Relaxed structures from a DFT study of these cases:
- an O vacancy with added 2 F near the interface of amorphous HfO2 on amorphous In3GaZn2O8
- an O vacancy near the interface of amorphous HfO2 on amorphous In3GaZn2O8

They can include metastable forms and reference structures, such as a clean host or a free molecule. Learned potentials proposed many of the starting structures, and made any amorphous part.

A periodic cell (F2Ga10Hf40In30O159Zn20), relaxed in r2SCAN:
261
Lattice="11 0 0 0 11 0 0 0 26.6804" pbc="T T T"
In 1.724 9.237 0.248
O 4.346 5.734 0.331
O 5.05 0.007 0.515
Ga 0.835 4.08 0.728
O 3.472 8.252 0.728
In 9.616 1.834 0.946
O 10.495 5.377 0.9
Zn 5.04 1.874 1.076
O 0.416 7.757 1.106
O 7.004 5.298 1.429
Zn 6.904 7.389 1.424
O 7.394 9.64 1.471
O 8.854 7.327 1.574
In 9.598 9.371 1.776
O 0.571 2.619 1.902
O 0.681 10.189 1.877
In 1.842 0.94 1.978
O 1.948 5.051 1.961
In 4.859 9.498 1.953
In 3.658 6.507 2.113
Zn 7.193 0.427 2.227
In 8.882 5.246 2.338
O 3.545 2.14 2.413
Zn 5.913 4.122 2.442
Ga 0.733 6.442 2.395
O 9.205 0.385 2.455
O 6.397 2.275 2.512
O 9.127 3.178 2.77
O 5.384 7.601 2.754
O 3.107 10.396 2.919
Zn 3.024 3.798 3.259
O 2.102 7.325 3.311
O 4.598 5.018 3.474
O 5.769 10.715 3.53
O 10.522 5.883 3.653
In 1.518 9.238 3.693
Zn 4.215 0.845 3.802
O 10.266 9.052 3.865
Zn 7.714 2.443 3.973
In 10.99 3.385 3.98
O 0.655 1.221 4.167
O 7.928 5.593 4.256
In 9.888 0.092 4.47
In 5.793 6.58 4.666
In 9.255 7.341 4.67
O 1.871 3.905 4.763
O 7.307 8.106 4.779
O 7.974 0.706 4.945
In 6.67 9.935 5.283
O 3.437 1.255 5.492
O 3.846 6.966 5.626
O 7.084 3.121 5.704
O 9.865 3.641 5.684
O 1.856 9.407 5.766
Ga 8.173 4.642 5.895
In 1.465 1.017 6.099
In 2.578 5.321 6.129
O 4.766 9.694 6.316
O 6.406 5.581 6.381
O 10.584 10.95 6.449
Ga 3.345 8.485 6.52
O 9.825 7.946 6.559
Ga 4.375 0.408 6.809
Zn 5.548 3.677 6.867
In 7.634 1.444 6.986
Zn 0.289 9.114 6.961
O 0.908 5.778 7.211
O 7.401 10.374 7.196
O 5.54 1.627 7.409
O 3.885 4.394 7.4
O 8.879 5.256 7.51
In 10.74 3.973 7.723
O 0.845 1.98 7.82
F 2.845 0.145 7.853
Ga 9.169 7.006 7.96
O 9.103 2.333 8.091
Zn 6.338 6.087 8.202
O 2.825 8.121 8.25
In 10.31 0.556 8.536
O 6.293 4.095 8.809
O 7.564 7.556 8.768
O 0.504 9.762 8.818
Zn 1.492 6.653 8.903
F 1.6 4.037 8.976
In 7.017 9.691 9.094
O 10.456 7.009 9.3
Zn 5.381 1.359 9.441
Zn 1.965 2.134 9.469
In 4.184 4.51 9.484
O 4.943 10.408 9.589
O 7.261 1.187 9.665
In 8.01 3.39 9.719
In 2.579 9.7 9.65
O 9.059 10.038 9.721
O 10.017 4.24 9.826
O 5.273 6.447 9.844
O 3.931 2.484 9.868
O 2.663 5.793 10.319
Ga 10.512 8.811 10.257
O 10.437 1.236 10.502
O 2.28 0.485 10.656
O 1.321 8.123 10.734
Ga 9.813 5.917 10.793
In 7.031 7.076 10.992
In 8.53 0.59 11.228
O 8.017 5.281 11.191
In 3.839 7.218 11.215
O 6.63 9.099 11.155
O 9.185 7.686 11.335
O 1.633 2.907 11.418
In 10.561 3.055 11.619
O 3.559 9.188 11.647
Ga 5.161 10.166 11.555
O 8.449 2.7 11.749
Zn 0.768 0.432 11.852
In 3.562 1.938 11.933
O 4.042 4.099 12.105
In 2.027 4.819 12.131
O 10.792 9.745 12.105
O 5.427 0.919 12.222
O 10.877 5.26 12.197
O 5.45 6.765 12.586
In 1.33 8.384 12.819
Zn 8.044 4.223 12.905
O 8.034 10.723 13.015
In 9.131 8.836 13.106
O 10.781 1.528 13.174
O 2.606 6.633 13.214
Ga 4.995 5.097 13.276
O 2.588 0.975 13.553
O 5.221 9.878 13.686
O 6.399 4.079 13.808
O 10.707 7.53 13.89
O 1.228 3.977 14.017
Zn 5.893 8.077 14.012
O 7.744 7.739 14.094
Hf 6.369 0.442 14.219
Zn 3.387 10.379 14.342
O 9.198 4.601 14.417
Hf 10.968 5.616 14.403
Zn 9.789 0.728 14.706
Hf 1.182 2.062 14.673
O 2.24 8.785 14.706
O 4.321 5.306 15.012
O 5.188 1.939 15.095
O 8.086 0.431 15.398
Hf 3.149 7 15.36
O 0.487 10.952 15.39
Zn 8.29 6.726 15.578
O 10.441 2.433 15.683
O 4.902 7.996 15.684
Hf 5.817 3.902 15.78
O 1.486 5.952 15.855
O 2.457 2.376 16.227
O 5.872 10.784 16.195
O 9.994 5.964 16.275
O 3.127 10.724 16.3
O 7.482 2.804 16.378
Hf 9.254 3.868 16.434
O 6.949 5.46 16.384
Hf 1.368 9.749 16.667
Hf 4.341 1.214 16.853
O 7.641 7.953 17.058
Hf 5.816 8.953 17.216
Hf 7.786 0.919 17.323
O 2.53 7.841 17.319
O 4.651 3.417 17.353
O 10.81 8.301 17.381
O 0.138 4.123 17.599
Hf 0.651 6.433 17.68
O 9.483 10.69 17.661
Hf 2.017 3.319 17.911
O 8.62 4.65 18.221
O 5.943 1.286 18.324
O 9.237 2.083 18.254
Hf 9.046 8.814 18.336
Hf 7.074 6.029 18.352
O 5.309 7.397 18.435
O 4.494 9.912 18.541
O 7.231 10.037 18.535
O 1.294 10.677 18.479
O 3.359 1.886 18.681
O 2.189 5.185 18.728
O 0.889 2.141 19.125
Hf 10.485 0.568 19.232
Hf 3.587 8.149 19.345
Hf 5.233 3.007 19.444
Hf 10.047 3.679 19.434
O 5.976 4.825 19.353
O 10.674 5.87 19.514
O 8.348 7.193 19.493
O 1.468 7.714 19.736
O 10.009 9.489 20.003
Hf 2.504 0.666 20.087
Hf 5.912 10.716 20.052
O 6.819 2.439 20.512
Hf 1.523 5.776 20.647
O 4.516 1.044 20.734
O 9.824 1.94 20.712
O 8.714 4.499 20.739
O 3.616 6.599 20.662
O 2.722 9.695 20.728
O 5.108 9.059 20.932
O 0.641 0.18 21.007
O 0.487 3.991 21.042
O 4.271 3.695 21.135
Hf 9.293 6.346 21.143
Hf 0.702 9.072 21.192
O 7.352 10.685 21.395
O 2.297 1.922 21.714
O 0.097 6.978 21.891
Hf 7.487 3.48 21.998
Hf 0.318 2.141 22.079
O 8.027 7.614 22.093
Hf 4.394 5.494 22.206
O 6.406 5.2 22.381
O 2.259 5.632 22.54
Hf 4.144 2.148 22.648
Hf 3.91 9.128 22.583
Hf 8.206 9.528 22.663
O 1.962 8.558 22.819
O 10.22 9.402 22.798
O 4.186 0.026 23.115
O 8.85 5.364 23.087
O 6.183 2.357 23.26
O 8.89 2.606 23.284
O 4.803 7.361 23.281
O 4.034 4.053 23.62
O 0.603 0.666 23.726
O 0.433 3.245 23.811
Hf 7.252 6.585 23.799
Hf 1.348 6.864 23.825
O 7.269 8.646 24.263
O 8.608 10.915 24.263
Hf 9.721 4.196 24.539
O 3.211 1.834 24.556
Hf 7.515 1.702 24.684
Hf 10.504 10.246 24.691
O 6.125 0.181 24.924
O 10.928 5.899 24.9
O 3.734 9.191 24.863
O 5.752 5.78 24.998
O 2.797 6.295 25.057
O 0.577 8.497 25.233
Hf 4.117 0.113 25.256
Hf 1.171 1.888 25.266
O 8.049 3.499 25.505
O 8.395 6.26 25.493
Hf 3.864 4.309 25.591
Hf 4.482 7.372 25.589
Hf 7.275 9.879 26.068
O 10.831 0.567 26.201
O 10.6 3.117 26.191
O 9.283 9.14 26.217
O 2.173 3.502 26.277
Zn 6.766 4.688 26.302
Hf 10.027 7.099 26.348
O 5.296 3.139 26.35
O 2.372 0.304 26.501
O 6.039 8.277 26.549
O 7.911 0.956 26.654

A periodic cell (F2Ga10Hf40In30O159Zn20, charge +2), relaxed in r2SCAN:
261
Lattice="11 0 0 0 11 0 0 0 26.6804" pbc="T T T"
O 4.352 5.787 0.32
In 1.71 9.288 0.29
O 5.061 0.055 0.517
Ga 0.825 4.105 0.728
O 3.465 8.289 0.689
O 10.5 5.423 0.9
In 9.643 1.846 0.96
Zn 5.012 1.89 1.129
O 0.369 7.829 1.135
O 7.009 5.381 1.399
Zn 6.926 7.473 1.453
O 7.429 9.675 1.474
O 8.857 7.373 1.597
In 9.64 9.399 1.821
O 0.56 2.64 1.897
In 4.836 9.53 1.92
O 0.69 10.251 1.931
In 1.86 0.99 2.002
O 1.933 5.071 1.963
In 3.647 6.535 2.094
Zn 7.221 0.476 2.22
Zn 5.885 4.143 2.304
In 8.868 5.282 2.325
Ga 0.728 6.48 2.389
O 9.219 0.411 2.475
O 3.557 2.155 2.515
O 6.44 2.314 2.497
O 5.359 7.642 2.719
O 9.12 3.23 2.792
O 3.11 10.404 2.893
O 2.111 7.374 3.244
Zn 3.007 3.862 3.268
O 4.623 5.026 3.41
O 5.793 10.751 3.476
O 10.509 5.911 3.649
In 1.55 9.266 3.751
Zn 4.21 0.812 3.87
O 10.295 9.126 3.934
Zn 7.659 2.574 4.016
In 10.938 3.493 3.987
O 0.656 1.397 4.261
O 7.898 5.58 4.252
In 9.947 0.187 4.525
O 7.354 8.191 4.505
In 5.832 6.608 4.573
In 9.249 7.385 4.648
O 1.831 3.944 4.774
O 8.008 0.827 4.91
In 6.665 9.941 5.212
O 3.434 0.684 5.559
O 3.867 6.749 5.588
O 9.778 3.76 5.713
O 6.955 3.245 5.796
O 1.807 9.011 5.787
Ga 8.074 4.728 5.977
In 1.623 1.447 6.146
In 2.738 5.094 6.296
O 4.839 9.405 6.3
O 6.665 6.033 6.396
O 10.745 0.025 6.482
Ga 3.354 8.269 6.474
O 9.826 7.781 6.596
F 3.167 2.99 6.815
In 7.61 1.438 6.923
Zn 0.244 9.107 6.922
Zn 5.337 3.407 6.995
Ga 4.354 0.043 7.085
O 7.531 10.328 7.059
O 5.525 1.472 7.247
O 1.152 5.379 7.563
In 10.606 3.95 7.703
O 4.42 4.984 7.668
O 8.742 5.125 7.741
F 2.547 0.173 7.848
O 0.794 2.177 7.958
Zn 5.846 6.362 8.031
Ga 8.999 6.954 7.985
O 9.032 2.254 8.153
O 2.921 7.991 8.278
In 10.321 0.502 8.518
O 7.402 7.56 8.736
O 0.513 9.675 8.826
In 6.96 9.717 8.948
O 4.774 10.469 8.932
Zn 1.495 6.673 8.979
O 6.182 3.45 9.065
Zn 5.459 1.477 9.333
O 10.376 6.989 9.28
Zn 1.939 1.998 9.471
In 2.611 9.679 9.547
O 7.161 0.781 9.616
In 8.125 3.546 9.667
In 4.359 4.402 9.749
O 9.067 9.967 9.669
O 3.847 2.366 9.795
O 10.182 4.211 9.858
O 5.318 6.351 9.903
Ga 10.494 8.767 10.217
O 2.658 5.608 10.282
O 10.438 1.146 10.508
O 2.254 0.402 10.677
O 1.363 7.985 10.704
Ga 9.856 5.907 10.804
In 7.048 7.096 10.955
O 6.493 9.11 10.96
O 8.048 5.26 11.122
In 8.498 0.518 11.18
In 3.767 7.166 11.156
O 1.639 2.91 11.264
O 9.147 7.665 11.345
O 3.624 9.177 11.476
O 8.436 2.652 11.642
In 10.569 2.978 11.631
Ga 5.206 10.069 11.796
Zn 0.748 0.347 11.864
In 3.538 1.84 11.891
O 4.097 4.03 12.043
In 2.034 4.756 12.145
O 10.815 9.649 12.066
O 5.412 0.87 12.188
O 10.887 5.231 12.209
O 5.443 6.759 12.54
In 1.31 8.287 12.801
Zn 8.052 4.152 12.863
O 7.988 10.646 12.973
O 2.641 6.584 13.146
In 9.142 8.802 13.127
O 10.789 1.466 13.169
Ga 5.015 5.081 13.238
O 2.583 0.929 13.525
O 5.226 9.82 13.713
O 6.413 4.062 13.776
O 10.695 7.47 13.888
O 1.237 3.892 13.968
O 7.741 7.688 14.077
Zn 5.888 7.973 14.054
Hf 6.389 0.427 14.267
O 9.212 4.502 14.385
Hf 10.959 5.547 14.391
Zn 3.361 10.349 14.372
O 2.261 8.735 14.641
Zn 9.82 0.678 14.748
Hf 1.206 1.994 14.702
O 4.326 5.282 14.963
O 5.191 1.913 15.079
O 8.102 0.401 15.387
Hf 3.142 6.977 15.354
O 0.521 10.91 15.377
Zn 8.295 6.715 15.589
O 10.461 2.39 15.68
O 4.897 7.962 15.699
Hf 5.82 3.89 15.764
O 1.487 5.896 15.814
O 2.477 2.358 16.221
O 9.984 5.92 16.243
O 5.877 10.764 16.18
O 7.482 2.774 16.35
O 3.129 10.7 16.299
Hf 9.252 3.83 16.436
O 6.946 5.443 16.373
Hf 1.375 9.712 16.714
Hf 4.346 1.198 16.864
O 7.648 7.945 17.049
Hf 5.821 8.935 17.226
Hf 7.798 0.907 17.334
O 4.667 3.399 17.335
O 2.493 7.825 17.26
O 10.802 8.277 17.372
O 0.147 4.108 17.58
Hf 0.657 6.407 17.654
O 9.497 10.689 17.659
Hf 2.029 3.317 17.907
O 9.243 2.092 18.231
O 8.63 4.647 18.205
O 5.957 1.277 18.319
Hf 7.08 6.027 18.348
Hf 9.053 8.809 18.344
O 5.32 7.393 18.443
O 4.505 9.916 18.524
O 7.238 10.033 18.524
O 1.298 10.667 18.482
O 3.369 1.88 18.673
O 2.194 5.184 18.704
O 0.902 2.14 19.116
Hf 10.493 0.571 19.239
O 5.989 4.814 19.337
Hf 10.067 3.688 19.436
Hf 3.626 8.163 19.407
Hf 5.242 3.001 19.452
O 10.693 5.881 19.491
O 8.353 7.19 19.486
O 1.514 7.732 19.741
O 10.021 9.493 20
Hf 5.913 10.717 20.048
Hf 2.511 0.688 20.106
O 6.837 2.448 20.504
Hf 1.544 5.788 20.641
O 4.53 1.056 20.728
O 9.833 1.955 20.698
O 8.725 4.514 20.722
O 3.639 6.573 20.652
O 2.731 9.725 20.744
O 5.092 9.049 20.911
O 0.643 0.195 21.009
O 0.498 4.003 21.031
O 4.294 3.703 21.142
Hf 9.308 6.359 21.142
Hf 0.716 9.084 21.198
O 7.352 10.681 21.384
O 2.306 1.94 21.723
O 0.118 6.992 21.872
Hf 7.503 3.497 21.992
Hf 0.32 2.156 22.09
O 8.048 7.634 22.084
Hf 4.409 5.507 22.228
O 6.424 5.217 22.374
O 2.268 5.645 22.537
Hf 3.916 9.159 22.606
Hf 4.16 2.17 22.66
Hf 8.226 9.545 22.661
O 1.975 8.578 22.826
O 10.24 9.414 22.8
O 4.208 0.061 23.116
O 8.867 5.382 23.074
O 6.208 2.376 23.258
O 8.92 2.622 23.268
O 4.813 7.386 23.266
O 4.058 4.067 23.636
O 0.618 0.69 23.729
O 0.453 3.27 23.812
Hf 7.266 6.608 23.786
Hf 1.364 6.88 23.826
O 7.273 8.67 24.254
O 8.627 10.931 24.261
Hf 9.741 4.218 24.532
O 3.23 1.861 24.571
Hf 7.545 1.72 24.673
Hf 10.527 10.26 24.694
O 3.765 9.224 24.842
O 6.145 0.217 24.928
O 10.939 5.925 24.899
O 5.765 5.82 24.988
O 2.821 6.318 25.046
O 0.596 8.514 25.247
Hf 4.134 0.143 25.266
Hf 1.186 1.911 25.274
O 8.047 3.527 25.48
O 8.406 6.295 25.484
Hf 3.863 4.345 25.607
Hf 4.497 7.41 25.585
Hf 7.306 9.909 26.05
O 10.853 0.582 26.206
O 10.597 3.14 26.188
O 9.297 9.166 26.215
O 2.172 3.532 26.283
Zn 6.795 4.742 26.278
Hf 10.037 7.137 26.335
O 2.389 0.337 26.518
O 5.282 3.223 26.461
O 6.049 8.338 26.566
O 7.936 0.975 26.661

A periodic cell (F2Ga10Hf40In30O159Zn20), relaxed in r2SCAN:
261
Lattice="11 0 0 0 11 0 0 0 26.6804" pbc="T T T"
O 4.332 5.737 0.321
In 1.719 9.269 0.305
O 5.068 0.013 0.496
Ga 0.812 4.102 0.717
O 3.466 8.246 0.69
O 10.491 5.411 0.897
In 9.601 1.838 0.953
Zn 5.052 1.865 1.078
O 0.373 7.805 1.125
O 6.981 5.295 1.412
Zn 6.899 7.386 1.407
O 7.405 9.68 1.474
O 8.839 7.348 1.578
In 9.6 9.39 1.825
O 0.528 2.644 1.877
In 4.884 9.479 1.913
O 0.669 10.225 1.924
In 1.815 0.977 2.007
O 1.915 5.044 1.991
In 3.65 6.498 2.104
Zn 7.224 0.416 2.348
In 8.856 5.28 2.32
O 3.522 2.171 2.406
Zn 5.901 4.097 2.414
Ga 0.724 6.475 2.392
O 9.221 0.41 2.496
O 6.353 2.241 2.581
O 5.379 7.584 2.731
O 9.064 3.208 2.751
O 3.121 10.38 2.806
O 2.111 7.367 3.238
Zn 2.978 3.82 3.289
O 4.583 4.989 3.447
O 5.78 10.661 3.552
Zn 4.261 0.84 3.7
O 10.522 5.881 3.655
In 1.574 9.272 3.74
In 10.907 3.481 3.928
O 10.278 9.094 3.917
Zn 7.692 2.493 4.039
O 0.635 1.372 4.175
O 7.919 5.586 4.236
In 9.953 0.157 4.54
In 5.807 6.566 4.621
In 9.263 7.363 4.688
O 7.324 8.122 4.699
O 1.811 3.834 4.834
O 7.998 0.739 4.963
O 3.313 0.824 5.323
In 6.673 9.911 5.313
O 3.845 6.806 5.596
O 9.775 3.642 5.659
O 6.986 3.149 5.789
O 1.841 9.069 5.773
Ga 8.076 4.685 5.928
In 1.578 1.67 6.054
In 2.747 5.093 6.331
O 6.495 5.718 6.378
O 4.789 9.541 6.395
O 10.78 0.096 6.475
Ga 3.356 8.31 6.523
O 9.85 7.92 6.595
Ga 4.268 0.268 6.749
F 3.2 2.957 6.832
Zn 0.307 9.186 6.939
In 7.585 1.426 7.002
Zn 5.457 3.589 7.064
O 7.477 10.338 7.178
O 5.47 1.485 7.344
O 8.862 5.26 7.537
O 1.122 5.396 7.539
In 10.577 3.969 7.694
O 4.28 5.027 7.745
F 2.787 0.202 7.877
O 0.843 2.209 7.966
Ga 9.055 7.035 7.976
O 9.071 2.295 8.116
Zn 5.916 6.285 8.081
O 2.897 8.033 8.299
In 10.366 0.553 8.521
O 7.442 7.57 8.743
O 0.56 9.746 8.834
O 6.288 3.822 8.926
Zn 1.522 6.664 8.984
In 7.021 9.718 9.092
O 10.412 7.005 9.275
Zn 5.37 1.306 9.382
Zn 2.02 2.05 9.469
O 7.231 0.977 9.632
In 2.641 9.685 9.618
O 4.878 10.35 9.613
In 8.074 3.392 9.745
O 9.106 9.988 9.696
O 10.106 4.218 9.839
In 4.397 4.449 9.777
O 3.92 2.427 9.861
O 5.303 6.435 9.958
Ga 10.536 8.78 10.223
O 2.659 5.64 10.328
O 10.439 1.2 10.498
O 2.289 0.441 10.685
O 1.357 8.021 10.711
Ga 9.84 5.904 10.79
In 7.057 7.083 10.983
In 8.534 0.524 11.202
O 8.042 5.256 11.17
In 3.777 7.177 11.222
O 6.666 9.119 11.175
O 1.65 2.938 11.265
O 9.188 7.657 11.34
In 10.583 3.014 11.631
Ga 5.158 10.127 11.567
O 8.458 2.654 11.73
O 3.543 9.151 11.685
Zn 0.758 0.377 11.837
In 3.562 1.873 11.929
O 4.096 4.059 12.095
O 10.826 9.683 12.076
O 5.435 0.89 12.228
In 2.038 4.772 12.169
O 10.882 5.229 12.205
O 5.444 6.76 12.599
In 1.349 8.349 12.808
Zn 8.059 4.196 12.891
O 8.109 10.726 13.044
In 9.15 8.806 13.103
O 10.815 1.5 13.155
O 2.612 6.594 13.21
Ga 5.022 5.096 13.286
O 2.598 0.96 13.559
O 5.238 9.86 13.694
O 6.419 4.066 13.811
O 10.723 7.498 13.884
O 1.232 3.914 13.993
Zn 5.902 8.055 14.018
O 7.755 7.727 14.1
Hf 6.374 0.432 14.227
Zn 3.4 10.349 14.34
O 9.21 4.564 14.409
Hf 10.976 5.584 14.397
Zn 9.768 0.7 14.66
Hf 1.181 2.001 14.708
O 2.249 8.76 14.697
O 4.32 5.282 15.008
O 5.195 1.926 15.098
O 8.08 0.43 15.411
Hf 3.152 6.987 15.369
O 0.478 10.928 15.374
Zn 8.296 6.718 15.585
O 10.431 2.403 15.672
O 4.907 7.978 15.69
Hf 5.821 3.89 15.785
O 1.494 5.917 15.845
O 2.463 2.369 16.233
O 5.863 10.77 16.191
O 9.999 5.947 16.261
O 3.115 10.719 16.288
O 7.483 2.8 16.386
Hf 9.259 3.85 16.434
O 6.944 5.458 16.381
Hf 1.366 9.734 16.673
Hf 4.342 1.198 16.858
O 7.647 7.948 17.059
Hf 5.821 8.945 17.218
Hf 7.792 0.917 17.333
O 2.516 7.832 17.302
O 4.651 3.409 17.352
O 10.806 8.291 17.376
O 0.144 4.112 17.591
Hf 0.651 6.42 17.669
O 9.488 10.689 17.666
Hf 2.029 3.32 17.915
O 9.247 2.087 18.247
O 8.627 4.653 18.213
O 5.947 1.281 18.325
Hf 9.049 8.813 18.341
Hf 7.079 6.027 18.351
O 5.31 7.399 18.439
O 4.494 9.918 18.528
O 7.234 10.034 18.535
O 1.294 10.674 18.473
O 3.364 1.88 18.679
O 2.19 5.189 18.721
O 0.9 2.141 19.125
Hf 10.491 0.571 19.232
O 5.977 4.824 19.344
Hf 5.237 3.005 19.446
Hf 10.053 3.686 19.435
Hf 3.596 8.159 19.363
O 10.68 5.878 19.504
O 8.347 7.195 19.494
O 1.481 7.726 19.741
O 10.012 9.491 20.005
Hf 5.91 10.717 20.049
Hf 2.504 0.677 20.095
O 6.831 2.45 20.503
Hf 1.527 5.787 20.645
O 4.521 1.052 20.732
O 9.828 1.948 20.703
O 8.718 4.512 20.731
O 3.621 6.593 20.653
O 2.722 9.71 20.733
O 5.097 9.059 20.92
O 0.639 0.188 21.009
O 0.488 4 21.038
O 4.275 3.702 21.132
Hf 9.294 6.359 21.146
Hf 0.703 9.08 21.198
O 7.345 10.686 21.395
O 2.296 1.933 21.716
O 0.101 6.989 21.884
Hf 7.489 3.496 21.992
Hf 0.313 2.15 22.085
O 8.031 7.63 22.092
Hf 4.397 5.507 22.209
O 6.409 5.216 22.375
O 2.258 5.649 22.537
Hf 4.146 2.164 22.65
Hf 3.909 9.144 22.591
Hf 8.211 9.542 22.671
O 1.964 8.572 22.824
O 10.226 9.407 22.806
O 4.177 0.049 23.111
O 8.851 5.383 23.08
O 6.187 2.372 23.246
O 8.907 2.619 23.261
O 4.804 7.371 23.267
O 4.039 4.067 23.618
O 0.601 0.682 23.731
O 0.442 3.263 23.808
Hf 7.25 6.606 23.798
Hf 1.348 6.879 23.829
O 7.261 8.667 24.264
O 8.618 10.931 24.256
Hf 9.728 4.211 24.528
O 3.216 1.861 24.564
Hf 7.526 1.712 24.665
Hf 10.51 10.255 24.704
O 3.76 9.206 24.841
O 6.128 0.206 24.908
O 10.921 5.922 24.898
O 5.752 5.801 24.994
O 2.8 6.304 25.046
Hf 4.117 0.129 25.254
Hf 1.168 1.9 25.274
O 0.585 8.513 25.251
O 8.034 3.527 25.462
O 8.388 6.296 25.491
Hf 3.855 4.313 25.59
Hf 4.478 7.386 25.586
Hf 7.274 9.917 26.081
O 10.834 0.58 26.21
O 10.579 3.132 26.178
O 9.278 9.166 26.22
O 2.155 3.528 26.275
Zn 6.756 4.694 26.286
Hf 10.019 7.136 26.342
O 5.287 3.156 26.374
O 2.37 0.319 26.495
O 7.917 0.987 26.63
O 6.03 8.308 26.564
